Relaxed crystal structures

Cs3Fe2Cl9 (P63/mmc), relaxed in r2SCAN+U+rVV10:
{"group": "P6_3/mmc", "cell": {"a": 7.195, "c": 17.717}, "sites": [["Cs", "2b", 0, 0, 0.25], ["Cs", "4f", "1/3", "2/3", 0.0818], ["Fe", "4f", "1/3", "2/3", 0.8454], ["Cl", "6h", 0.5153, 0.0306, 0.25], ["Cl", "12k", 0.8254, 0.6508, 0.0892]]}

FeOsCl8 (Immm), relaxed in r2SCAN+U+rVV10:
{"group": "Immm", "cell": {"a": 8.355, "b": 7.878, "c": 7.189}, "sites": [["Os", "2a", 0, 0, 0], ["Fe", "2c", 0.5, 0.5, 0], ["Cl", "8m", 0.1947, 0, 0.2317], ["Cl", "4g", 0, 0.2884, 0], ["Cl", "4h", 0, 0.2777, 0.5]]}

FeOsCl8 (Immm), relaxed in HSE06:
{"group": "Immm", "cell": {"a": 9.759, "b": 8.436, "c": 7.322}, "sites": [["Os", "2a", 0, 0, 0], ["Fe", "2c", 0.5, 0.5, 0], ["Cl", "8m", 0.1664, 0, 0.2267], ["Cl", "4g", 0, 0.2675, 0], ["Cl", "4h", 0, 0.2561, 0.5]]}

FeOsCl8 (Cmcm), relaxed in r2SCAN+U+rVV10:
{"group": "Cmcm", "cell": {"a": 7.675, "b": 16.766, "c": 7.981}, "sites": [["Os", "4c", 0, 0.1166, 0.25], ["Fe", "4c", 0, 0.3189, 0.25], ["Cl", "8g", 0.2123, 0.0266, 0.25], ["Cl", "8g", 0.2181, 0.2245, 0.25], ["Cl", "8f", 0, 0.1273, 0.5347], ["Cl", "8f", 0, 0.3883, 0.4749]]}

FeOsCl8 (P2), relaxed in r2SCAN+U+rVV10:
{"group": "P2", "cell": {"a": 6.043, "b": 7.044, "c": 5.951, "beta": 107.87}, "sites": [["Os", "1a", 0, 0.135, 0], ["Fe", "1b", 0, 0.8138, 0.5], ["Cl", "2e", 0.2277, 0.8892, 0.2376], ["Cl", "2e", 0.2269, 0.1108, 0.751], ["Cl", "2e", 0.2378, 0.3519, 0.2217], ["Cl", "2e", 0.2627, 0.6264, 0.7252]]}

FeOsCl8 (P2/c), relaxed in r2SCAN+U+rVV10:
{"group": "P2/c", "cell": {"a": 6.046, "b": 7.032, "c": 11.953, "beta": 108.64}, "sites": [["Os", "2a", 0, 0, 0], ["Fe", "2e", 0, 0.3053, 0.25], ["Cl", "4g", 0.2286, 0.2399, 0.1165], ["Cl", "4g", 0.225, 0.9929, 0.8752], ["Cl", "4g", 0.2359, 0.7778, 0.116], ["Cl", "4g", 0.2652, 0.4895, 0.364]]}

Fe2ReCl10 (C2/m), relaxed in r2SCAN+U+rVV10:
{"group": "C2/m", "cell": {"a": 6.044, "b": 17.534, "c": 6.061, "beta": 107.31}, "sites": [["Re", "2a", 0, 0, 0], ["Fe", "4g", 0, 0.2006, 0], ["Cl", "4i", 0.7573, 0, 0.2302], ["Cl", "8j", 0.222, 0.0989, 0.2329], ["Cl", "8j", 0.2503, 0.2934, 0.2368]]}

FeOsCl8 (P2/c), relaxed in r2SCAN+U+rVV10:
{"group": "P2/c", "cell": {"a": 6.048, "b": 13.841, "c": 6.073, "beta": 109.16}, "sites": [["Fe", "2e", 0, 0.0629, 0.25], ["Os", "2e", 0, 0.3231, 0.25], ["Cl", "4g", 0.2394, 0.9459, 0.5069], ["Cl", "4g", 0.2335, 0.1912, 0.4753], ["Cl", "4g", 0.2271, 0.3145, 0.0174], ["Cl", "4g", 0.2409, 0.4304, 0.4838]]}

FeOsCl8 (C2/c), relaxed in r2SCAN:
{"group": "C2/c", "cell": {"a": 11.709, "b": 14.133, "c": 6.16, "beta": 89.58}, "sites": [["Fe", "4e", 0, 0.0599, 0.25], ["Os", "4e", 0, 0.3185, 0.25], ["Cl", "8f", 0.1185, 0.9505, 0.4328], ["Cl", "8f", 0.1117, 0.1883, 0.3944], ["Cl", "8f", 0.1117, 0.311, 0.9465], ["Cl", "8f", 0.1169, 0.4239, 0.4043]]}

FeOsCl8 (C2/c), relaxed in r2SCAN+U+rVV10:
{"group": "C2/c", "cell": {"a": 11.295, "b": 13.92, "c": 6.054, "beta": 89.67}, "sites": [["Fe", "4e", 0, 0.0619, 0.25], ["Os", "4e", 0, 0.3216, 0.25], ["Cl", "8f", 0.1224, 0.9471, 0.4287], ["Cl", "8f", 0.1169, 0.1907, 0.4], ["Cl", "8f", 0.1157, 0.3135, 0.9417], ["Cl", "8f", 0.1206, 0.4287, 0.4075]]}
